Relaxed structures: LiAgAl2Se4

In LiAgAl2Se4, every Se atom was replaced by S or Te. Each began in the structure of LiAgAl2Se4, and the atoms and the lattice relaxed within its symmetry.

LiAgAl2Se4 (I-4), relaxed in LDA (GPAW):
{"group": "I-4", "cell": {"a": 5.8, "c": 10.807}, "sites": [["Ag", "2d", 0, 0.5, 0.75], ["Al", "2b", 0, 0, 0.5], ["Al", "2c", 0, 0.5, 0.25], ["Li", "2a", 0, 0, 0], ["Se", "8g", 0.2273, 0.2563, 0.3786]]}

LiAgAl2Se4 (I-4), relaxed in HSEsol (our DFT code):
{"group": "I-4", "cell": {"a": 5.875, "c": 10.796}, "sites": [["Ag", "2d", 0, 0.5, 0.75], ["Al", "2b", 0, 0, 0.5], ["Al", "2c", 0, 0.5, 0.25], ["Li", "2a", 0, 0, 0], ["Se", "8g", 0.2217, 0.2568, 0.3789]]}

LiAgAl2S4 (I-4), relaxed in LDA (GPAW):
{"group": "I-4", "cell": {"a": 5.52, "c": 10.258}, "sites": [["Ag", "2d", 0, 0.5, 0.75], ["Al", "2b", 0, 0, 0.5], ["Al", "2c", 0, 0.5, 0.25], ["Li", "2a", 0, 0, 0], ["S", "8g", 0.2215, 0.2567, 0.3788]]}

LiAgAl2S4 (I-4), relaxed in HSEsol (our DFT code):
{"group": "I-4", "cell": {"a": 5.596, "c": 10.241}, "sites": [["Ag", "2d", 0, 0.5, 0.75], ["Al", "2b", 0, 0, 0.5], ["Al", "2c", 0, 0.5, 0.25], ["Li", "2a", 0, 0, 0], ["S", "8g", 0.2159, 0.2575, 0.3793]]}

LiAgAl2Te4 (I-4), relaxed in HSE06 (our DFT code):
{"group": "I-4", "cell": {"a": 6.373, "c": 11.956}, "sites": [["Ag", "2d", 0, 0.5, 0.75], ["Al", "2b", 0, 0, 0.5], ["Al", "2c", 0, 0.5, 0.25], ["Li", "2a", 0, 0, 0], ["Te", "8g", 0.2288, 0.2538, 0.3773]]}

LiAgAl2Te4 (I-4), relaxed in LDA (GPAW):
{"group": "I-4", "cell": {"a": 6.208, "c": 11.862}, "sites": [["Ag", "2d", 0, 0.5, 0.75], ["Al", "2b", 0, 0, 0.5], ["Al", "2c", 0, 0.5, 0.25], ["Li", "2a", 0, 0, 0], ["Te", "8g", 0.2377, 0.2525, 0.3766]]}

LiAgAl2Te4 (I-4), relaxed in HSEsol (our DFT code):
{"group": "I-4", "cell": {"a": 6.297, "c": 11.873}, "sites": [["Ag", "2d", 0, 0.5, 0.75], ["Al", "2b", 0, 0, 0.5], ["Al", "2c", 0, 0.5, 0.25], ["Li", "2a", 0, 0, 0], ["Te", "8g", 0.2317, 0.2532, 0.377]]}

LiAgAl2S4 (I-4), held on the lattice of LiAgAl2Se4, relaxed in HSE06 (our DFT code):
{"group": "I-4", "cell": {"a": 5.944, "c": 10.868}, "sites": [["Ag", "2d", 0, 0.5, 0.75], ["Al", "2b", 0, 0, 0.5], ["Al", "2c", 0, 0.5, 0.25], ["Li", "2a", 0, 0, 0], ["S", "8g", 0.1956, 0.2522, 0.3763]]}

LiAgAl2S4 (I-4), held on the lattice of LiAgAl2Se4, relaxed in PBEsol (our DFT code):
{"group": "I-4", "cell": {"a": 5.875, "c": 10.861}, "sites": [["Ag", "2d", 0, 0.5, 0.75], ["Al", "2b", 0, 0, 0.5], ["Al", "2c", 0, 0.5, 0.25], ["Li", "2a", 0, 0, 0], ["S", "8g", 0.2036, 0.2494, 0.3748]]}

LiAgAl2S4 (I-4), held on the lattice of LiAgAl2Se4, relaxed in r2SCAN (our DFT code):
{"group": "I-4", "cell": {"a": 5.939, "c": 10.843}, "sites": [["Ag", "2d", 0, 0.5, 0.75], ["Al", "2b", 0, 0, 0.5], ["Al", "2c", 0, 0.5, 0.25], ["Li", "2a", 0, 0, 0], ["S", "8g", 0.1967, 0.2515, 0.3759]]}

LiAgAl2S4 (I-4), held on the lattice of LiAgAl2Se4, relaxed in LDA (GPAW):
{"group": "I-4", "cell": {"a": 5.8, "c": 10.808}, "sites": [["Ag", "2d", 0, 0.5, 0.75], ["Al", "2b", 0, 0, 0.5], ["Al", "2c", 0, 0.5, 0.25], ["Li", "2a", 0, 0, 0], ["S", "8g", 0.2069, 0.2488, 0.3745]]}

LiAgAl2S4 (I-4), held on the lattice of LiAgAl2Se4, relaxed in HSEsol (our DFT code):
{"group": "I-4", "cell": {"a": 5.875, "c": 10.796}, "sites": [["Ag", "2d", 0, 0.5, 0.75], ["Al", "2b", 0, 0, 0.5], ["Al", "2c", 0, 0.5, 0.25], ["Li", "2a", 0, 0, 0], ["S", "8g", 0.1997, 0.2508, 0.3756]]}
